Relaxed point defects in YF3 (Pnma)

Each is one defect in a periodic cell, named by the atoms that it adds and removes. Nearby atoms may have rearranged, and its site needn't be the most stable one. Unless it was free, the lattice is the bulk crystal's, which may come from another functional.

Li in place of one Y atom (F72LiY23, charge -2), loosely relaxed in r2SCAN:
96
Lattice="6.3779 -6.8623 4.3746 -6.3779 -6.8623 -4.3746 6.3779 0 -8.7491" pbc="T T T"
F 2.178 -6.488 -11.429
Y 2.367 -8.539 -10.671
F 1.048 -7.305 -9.241
F 3.055 -5.147 -9.104
Y 5.564 -8.648 -9.001
Y 5.559 -1.651 -9
Y 0.827 -5.146 -8.475
F 3.31 -8.559 -8.365
F 5.184 -10.659 -8.228
F 5.332 -6.437 -8.194
F 5.333 -3.855 -8.193
F -1.048 -6.462 -8.148
F 2.163 -10.727 -7.104
F 2.134 -6.431 -7.074
F 8.515 -6.433 -7.115
F 2.136 -3.861 -7.073
F 8.514 -3.858 -7.115
F 8.567 -10.665 -7.04
Y 4.123 -12.008 -6.881
F 0.148 -8.603 -6.939
F 6.504 -8.558 -6.904
F 6.508 -1.732 -6.91
Y 4.027 -5.149 -6.848
Y 2.366 -8.588 -6.291
Y 8.741 -8.617 -6.299
Y 2.363 -1.707 -6.289
F 6.23 -5.147 -6.154
F -0.134 -5.146 -6.146
F 6.09 -12.007 -5.957
F 4.231 -9.839 -5.987
F -2.132 -7.316 -6.03
F 4.235 -7.285 -6.021
F 4.237 -3.01 -6.021
F 4.236 -0.458 -5.995
F 1.066 -9.87 -4.912
F 7.426 -9.848 -4.861
F 1.061 -7.294 -4.912
F 7.441 -7.294 -4.896
F 1.061 -3 -4.908
F 7.439 -3.001 -4.9
F 3.055 -12.013 -4.764
F -3.257 -5.162 -4.779
F 9.375 -5.151 -4.83
F 3.046 -5.146 -4.754
Y -0.832 -8.581 -4.657
Y 5.545 -8.582 -4.645
Y 5.549 -1.714 -4.647
Y 0.843 -12.009 -4.088
Y 0.815 -5.148 -4.07
Y 7.237 -5.148 -4.098
F -3.035 -8.603 -4.008
F 3.328 -8.563 -3.974
F 9.694 -8.595 -3.986
F 3.329 -1.732 -3.977
F -1.077 -10.725 -3.912
F 11.588 -6.487 -3.858
F -1.053 -6.441 -3.857
F 5.33 -6.429 -3.851
F -1.055 -3.854 -3.856
F 5.33 -3.867 -3.85
F 5.329 -10.695 -3.772
F 2.156 -13.296 -2.719
F 2.157 -10.725 -2.726
F 2.135 -6.43 -2.718
F 8.542 -6.432 -2.727
F 2.135 -3.865 -2.716
F 0.168 -8.582 -2.634
F 6.525 -8.555 -2.56
F 0.17 -1.707 -2.628
Y 4.025 -5.151 -2.468
Y -2.462 -5.147 -2.53
Y 4.026 -12.008 -2.436
F -0.122 -12.024 -1.957
Y 2.334 -8.596 -1.888
Y 2.341 -1.707 -1.895
F -0.152 -5.143 -1.827
F 6.247 -5.149 -1.818
F -2.132 -9.852 -1.711
F 4.243 -7.295 -1.689
F 4.245 -3.004 -1.689
F 4.242 -9.847 -1.649
F -2.081 -7.311 -1.646
F -2.075 -2.979 -1.643
F 1.055 -9.801 -0.551
F 1.058 -0.468 -0.556
F 1.041 -7.267 -0.549
F 7.445 -7.287 -0.533
F 1.041 -3.012 -0.544
Li 1.115 -12.19 -0.364
F 3.032 -5.145 -0.42
Y 5.544 -8.576 -0.283
Y 0.824 -5.146 0.259
F 3.347 -8.549 0.373
F 5.296 -6.433 0.457
Y 4.051 -5.147 1.918
F 4.245 -7.303 2.669

Li in place of one Y atom (F72LiY23, atomic moments summing to 1.8 μB), loosely relaxed in r2SCAN:
96
Lattice="6.3779 -6.8623 4.3746 -6.3779 -6.8623 -4.3746 6.3779 0 -8.7491" pbc="T T T"
F 2.094 -6.452 -11.548
Y 2.347 -8.581 -10.679
F 1.056 -7.271 -9.316
F 3.006 -5.146 -9.192
Y 5.542 -8.6 -9.019
Y 5.542 -1.693 -9.021
F 3.319 -8.578 -8.37
Y 0.824 -5.146 -8.449
F 5.308 -10.715 -8.202
F -1.053 -6.454 -8.173
F 5.308 -6.433 -8.224
F 5.308 -3.86 -8.225
F 8.469 -10.705 -7.174
F 2.142 -10.721 -7.101
F 2.148 -6.433 -7.103
F 8.507 -6.428 -7.098
F 2.148 -3.856 -7.103
F 8.506 -3.863 -7.098
F 6.506 -1.723 -6.951
Y 4.058 -12.008 -6.852
F 0.148 -8.575 -6.947
F 6.506 -8.569 -6.95
Y 4.032 -5.146 -6.83
Y 2.361 -8.58 -6.292
Y 8.725 -8.573 -6.304
Y 2.362 -1.708 -6.293
F -0.132 -5.145 -6.159
F 6.238 -5.145 -6.177
F 6.121 -12.007 -6.019
F 4.241 -9.854 -6.024
F -2.138 -7.287 -6.002
F 4.242 -7.292 -6.026
F 4.243 -3.001 -6.027
F 4.243 -0.437 -6.024
F 1.062 -9.862 -4.904
F 7.433 -9.883 -4.94
F -5.317 -7.278 -4.915
F 1.071 -7.297 -4.902
F 7.431 -7.302 -4.908
F 1.071 -2.996 -4.902
F 7.429 -2.99 -4.908
F 3.062 -12.007 -4.765
F 3.052 -5.145 -4.758
F 9.418 -5.146 -4.78
F -3.208 -5.148 -4.713
Y -0.826 -8.575 -4.642
Y 5.538 -8.577 -4.645
Y 5.537 -1.712 -4.645
Y 0.857 -12.01 -4.097
Y 0.84 -5.147 -4.085
Y 7.221 -5.148 -4.103
F -3.047 -8.589 -3.986
F 3.337 -8.576 -3.974
F 9.698 -8.578 -3.995
F 3.337 -1.718 -3.975
F -1.048 -10.724 -3.841
F 5.324 -10.701 -3.799
F -1.026 -6.448 -3.824
F 5.328 -6.429 -3.843
F 11.686 -6.441 -3.826
F 5.329 -3.863 -3.842
F -1.027 -3.846 -3.826
F 2.149 -13.298 -2.722
F 2.149 -10.72 -2.721
F 2.143 -6.43 -2.703
F 8.521 -6.429 -2.725
F 2.144 -3.861 -2.704
F 0.146 -8.6 -2.562
F 6.526 -8.581 -2.572
F 0.147 -1.695 -2.562
Y 4.018 -12.01 -2.454
Y -2.393 -5.146 -2.51
Y 4.035 -5.148 -2.452
Y 2.359 -8.583 -1.902
Y 2.36 -1.708 -1.902
F -0.132 -12.009 -1.834
F -0.159 -5.145 -1.8
F 6.244 -5.145 -1.797
F -2.139 -9.872 -1.656
F -2.156 -7.297 -1.666
F 4.256 -7.299 -1.655
F -2.158 -2.997 -1.668
F 4.256 -2.996 -1.654
F 4.239 -9.87 -1.628
F 1.062 -9.879 -0.539
F 1.047 -7.299 -0.528
F 7.44 -7.293 -0.53
F 1.048 -2.994 -0.528
F 3.053 -5.144 -0.383
Y 5.551 -8.579 -0.268
Li 0.845 -11.977 0.167
Y 0.821 -5.146 0.257
F 3.332 -8.568 0.389
F 5.329 -6.431 0.534
Y 4.019 -5.146 1.91
F 4.24 -7.283 2.719

Li in place of one Y atom (F72LiY23, charge +2), loosely relaxed in r2SCAN:
96
Lattice="6.3779 -6.8623 4.3746 -6.3779 -6.8623 -4.3746 6.3779 0 -8.7491" pbc="T T T"
F 2.122 -6.416 -11.542
Y 2.326 -8.538 -10.672
F 1.045 -7.23 -9.305
F 3.005 -5.13 -9.191
Y 5.46 -8.399 -9.019
Y 5.525 -1.674 -8.996
F 3.288 -8.511 -8.365
Y 0.856 -5.127 -8.405
F -1.056 -6.399 -8.245
F 5.31 -6.337 -8.242
F 5.311 -3.82 -8.182
F 6.357 -11.133 -7.595
F 2.069 -10.719 -7.065
F 2.145 -6.411 -7.066
F 8.529 -6.395 -7.102
F 2.157 -3.85 -7.1
F 8.533 -3.826 -7.095
F 6.501 -8.527 -6.984
F 0.139 -8.549 -6.927
F 6.48 -1.688 -6.911
Y 3.901 -12.062 -6.833
Y 4.036 -5.122 -6.79
Y 2.342 -8.578 -6.283
Y 8.75 -8.548 -6.296
Y 2.326 -1.719 -6.301
F 4.296 -9.888 -6.227
F -0.129 -5.137 -6.193
F 6.251 -5.126 -6.185
F 6.079 -12.03 -6.116
F 4.25 -7.301 -6.064
F -2.13 -7.282 -6.023
F 4.23 -2.974 -6.009
F 4.175 -0.413 -5.986
F 7.434 -9.902 -4.995
F 1.077 -7.307 -4.862
F 7.431 -7.281 -4.93
F 1.059 -2.998 -4.925
F 7.429 -2.968 -4.902
F 1.048 -9.851 -4.847
F -3.201 -5.155 -4.765
F 3.012 -11.946 -4.732
Y 5.562 -8.58 -4.714
F 3.056 -5.139 -4.744
F 9.454 -5.091 -4.703
Y -0.83 -8.566 -4.628
Y 5.538 -1.694 -4.629
Y 0.803 -12.002 -4.064
Y 0.84 -5.136 -4.097
Y 7.182 -5.129 -4.115
F -3.036 -8.567 -3.961
F 3.352 -8.627 -4.046
F 9.657 -8.57 -4.007
F 3.33 -1.706 -3.964
F 5.323 -10.702 -3.883
F 5.317 -6.421 -3.868
F -1.037 -3.842 -3.86
F -1.092 -10.69 -3.809
F 11.509 -6.467 -3.821
F -1.018 -6.443 -3.821
F 5.322 -3.843 -3.841
F 2.152 -13.274 -2.705
F 2.137 -6.424 -2.708
F 8.438 -6.433 -2.715
F 2.135 -3.85 -2.72
F 2.068 -10.697 -2.573
F 6.524 -8.589 -2.62
F 0.154 -1.701 -2.621
Y 4.026 -11.99 -2.484
Y -2.395 -5.112 -2.521
Y 4.027 -5.119 -2.464
F 0.148 -8.669 -2.427
Y 2.391 -8.531 -1.986
F -0.144 -12.14 -1.933
Y 2.338 -1.71 -1.914
F -0.137 -5.152 -1.806
F 6.205 -5.127 -1.776
F 4.253 -9.846 -1.698
F -2.165 -7.261 -1.691
F 4.262 -7.287 -1.701
F -2.08 -2.964 -1.653
F 4.241 -2.978 -1.638
F -2.129 -9.881 -1.498
F 1.069 -7.368 -0.501
F 7.421 -7.283 -0.528
F 1.036 -3 -0.535
F 1.03 -0.49 -0.542
F 3.036 -5.13 -0.406
Li 1.195 -12.395 -0.252
F 0.349 -10.338 -0.267
Y 5.555 -8.578 -0.299
F 3.277 -8.577 0.29
Y 0.847 -5.109 0.254
F 5.256 -6.433 0.471
F 2.284 -10.571 1.529
Y 4.032 -5.123 1.937
F 4.251 -7.273 2.688

Li in place of one Y atom (F72LiY23, charge -1, atomic moments summing to 0.9 μB), loosely relaxed in r2SCAN:
96
Lattice="6.3779 -6.8623 4.3746 -6.3779 -6.8623 -4.3746 6.3779 0 -8.7491" pbc="T T T"
F 2.156 -6.475 -11.486
Y 2.358 -8.562 -10.678
F 1.055 -7.291 -9.282
F 3.018 -5.144 -9.178
Y 5.547 -8.621 -9.011
Y 5.551 -1.674 -9.012
Y 0.829 -5.149 -8.463
F 3.313 -8.565 -8.375
F 5.206 -10.662 -8.224
F -1.044 -6.464 -8.159
F 5.318 -6.433 -8.211
F 5.316 -3.861 -8.211
F 2.16 -10.728 -7.103
F 8.523 -10.666 -7.135
F 2.15 -6.434 -7.096
F 8.513 -6.43 -7.112
F 2.151 -3.859 -7.098
F 8.511 -3.859 -7.113
Y 4.1 -12.012 -6.868
F 0.152 -8.592 -6.944
F 6.511 -8.557 -6.93
F 6.507 -1.736 -6.928
Y 4.029 -5.149 -6.838
Y 2.365 -8.587 -6.298
Y 8.738 -8.578 -6.299
Y 2.364 -1.707 -6.296
F -0.127 -5.151 -6.156
F 6.235 -5.146 -6.169
F 6.093 -12.009 -5.972
F 4.235 -9.844 -5.997
F -2.135 -7.301 -6.019
F 4.241 -7.29 -6.025
F 4.24 -3.007 -6.024
F 4.238 -0.454 -6.005
F 1.071 -9.866 -4.907
F 7.44 -9.869 -4.919
F -5.324 -7.321 -4.927
F 1.073 -7.3 -4.908
F 7.439 -7.297 -4.901
F 1.071 -3.001 -4.913
F 7.439 -2.996 -4.901
F 3.066 -12.014 -4.752
F 9.387 -5.151 -4.823
F 3.051 -5.149 -4.759
Y -0.824 -8.582 -4.66
F -3.225 -5.158 -4.75
Y 5.546 -8.578 -4.649
Y 5.546 -1.716 -4.648
Y 0.848 -12.008 -4.092
Y 0.834 -5.15 -4.086
Y 7.234 -5.146 -4.099
F -3.035 -8.596 -4.001
F 3.342 -8.566 -3.97
F 9.693 -8.585 -4
F 3.336 -1.725 -3.974
F -1.068 -10.72 -3.901
F 11.605 -6.482 -3.856
F 5.332 -6.427 -3.852
F 5.33 -3.867 -3.851
F 5.339 -10.692 -3.782
F -1.029 -6.45 -3.845
F -1.034 -3.855 -3.848
F 2.152 -13.29 -2.707
F 2.159 -10.72 -2.718
F 2.139 -6.43 -2.71
F 8.537 -6.43 -2.727
F 2.14 -3.867 -2.714
F 0.165 -8.602 -2.592
F 6.534 -8.565 -2.574
F 0.16 -1.711 -2.608
Y 4.033 -12.01 -2.458
Y -2.418 -5.154 -2.53
Y 4.035 -5.149 -2.46
F -0.124 -12.011 -1.939
Y 2.36 -8.585 -1.9
Y 2.348 -1.711 -1.902
F -0.157 -5.15 -1.814
F 6.248 -5.147 -1.811
F -2.13 -9.861 -1.697
F -2.11 -7.308 -1.663
F 4.254 -7.299 -1.68
F -2.124 -2.992 -1.663
F 4.249 -2.998 -1.68
F 4.246 -9.861 -1.64
F 1.062 -9.859 -0.544
F 1.046 -7.294 -0.536
F 7.45 -7.291 -0.53
F 1.042 -3.01 -0.542
F 3.042 -5.148 -0.404
Li 1.054 -12.173 -0.306
Y 5.557 -8.578 -0.284
Y 0.821 -5.147 0.254
F 3.342 -8.559 0.373
F 5.31 -6.435 0.473
Y 4.044 -5.145 1.904
F 4.253 -7.297 2.675

Li in place of one Y atom (F72LiY23, charge +1, atomic moments summing to 0.9 μB), loosely relaxed in r2SCAN:
96
Lattice="6.3779 -6.8623 4.3746 -6.3779 -6.8623 -4.3746 6.3779 0 -8.7491" pbc="T T T"
F 2.116 -6.407 -11.539
Y 2.316 -8.55 -10.682
F 1.052 -7.228 -9.301
F 3.004 -5.127 -9.182
Y 5.461 -8.398 -9.024
Y 5.528 -1.664 -8.993
F 3.296 -8.516 -8.358
Y 0.86 -5.128 -8.397
F -1.053 -6.396 -8.249
F 5.313 -6.342 -8.244
F 5.318 -3.824 -8.192
F 6.35 -11.131 -7.58
F 2.075 -10.721 -7.065
F 2.15 -6.412 -7.062
F 8.514 -6.394 -7.099
F 2.153 -3.85 -7.091
F 8.532 -3.831 -7.086
F 6.501 -8.528 -6.985
Y 3.904 -12.079 -6.85
F 0.147 -8.548 -6.935
F 6.482 -1.687 -6.904
Y 4.043 -5.114 -6.799
Y 2.342 -8.58 -6.28
Y 8.756 -8.546 -6.298
Y 2.326 -1.717 -6.287
F 4.3 -9.894 -6.229
F -0.129 -5.141 -6.192
F 6.245 -5.125 -6.181
F 6.073 -12.03 -6.103
F 4.253 -7.304 -6.067
F -2.126 -7.28 -6.03
F 4.232 -2.973 -6.019
F 4.173 -0.413 -5.988
F 7.432 -9.902 -4.989
F 1.074 -7.308 -4.863
F 7.429 -7.287 -4.926
F 1.057 -2.999 -4.918
F 7.429 -2.966 -4.891
F 1.045 -9.851 -4.847
F -3.207 -5.155 -4.756
F 3.052 -5.139 -4.75
F 3.009 -11.944 -4.739
Y 5.563 -8.578 -4.704
F 9.438 -5.092 -4.709
Y -0.838 -8.566 -4.636
Y 5.532 -1.693 -4.634
Y 0.795 -12.005 -4.064
F 3.352 -8.632 -4.051
Y 0.836 -5.137 -4.09
Y 7.177 -5.128 -4.117
F -3.03 -8.565 -3.957
F 9.658 -8.57 -4
F 3.333 -1.711 -3.967
F 5.324 -10.704 -3.882
F 5.316 -6.418 -3.876
F -1.039 -3.846 -3.864
F -1.098 -10.686 -3.816
F 11.514 -6.454 -3.836
F -1.022 -6.447 -3.821
F 5.317 -3.842 -3.849
F 2.153 -13.267 -2.704
F 2.139 -6.429 -2.711
F 8.435 -6.436 -2.717
F 2.133 -3.859 -2.714
F 2.072 -10.693 -2.572
F 6.53 -8.591 -2.618
F 0.162 -1.692 -2.62
Y 4.025 -11.993 -2.482
Y -2.384 -5.1 -2.51
Y 4.031 -5.122 -2.457
F 0.15 -8.669 -2.427
Y 2.403 -8.53 -1.98
F -0.151 -12.131 -1.939
Y 2.34 -1.709 -1.923
F -0.136 -5.159 -1.806
F 6.207 -5.122 -1.783
F 4.258 -9.85 -1.697
F -2.177 -7.261 -1.687
F 4.268 -7.296 -1.719
F -2.081 -2.953 -1.658
F 4.244 -2.977 -1.648
F -2.127 -9.883 -1.497
F 1.07 -7.374 -0.501
F 7.422 -7.281 -0.526
F 1.047 -2.991 -0.528
F 1.045 -0.486 -0.533
F 3.03 -5.134 -0.409
Li 1.195 -12.391 -0.256
F 0.348 -10.335 -0.255
Y 5.554 -8.571 -0.288
F 3.277 -8.577 0.287
Y 0.848 -5.098 0.251
F 5.252 -6.427 0.457
F 2.282 -10.58 1.542
Y 4.028 -5.135 1.926
F 4.243 -7.278 2.675
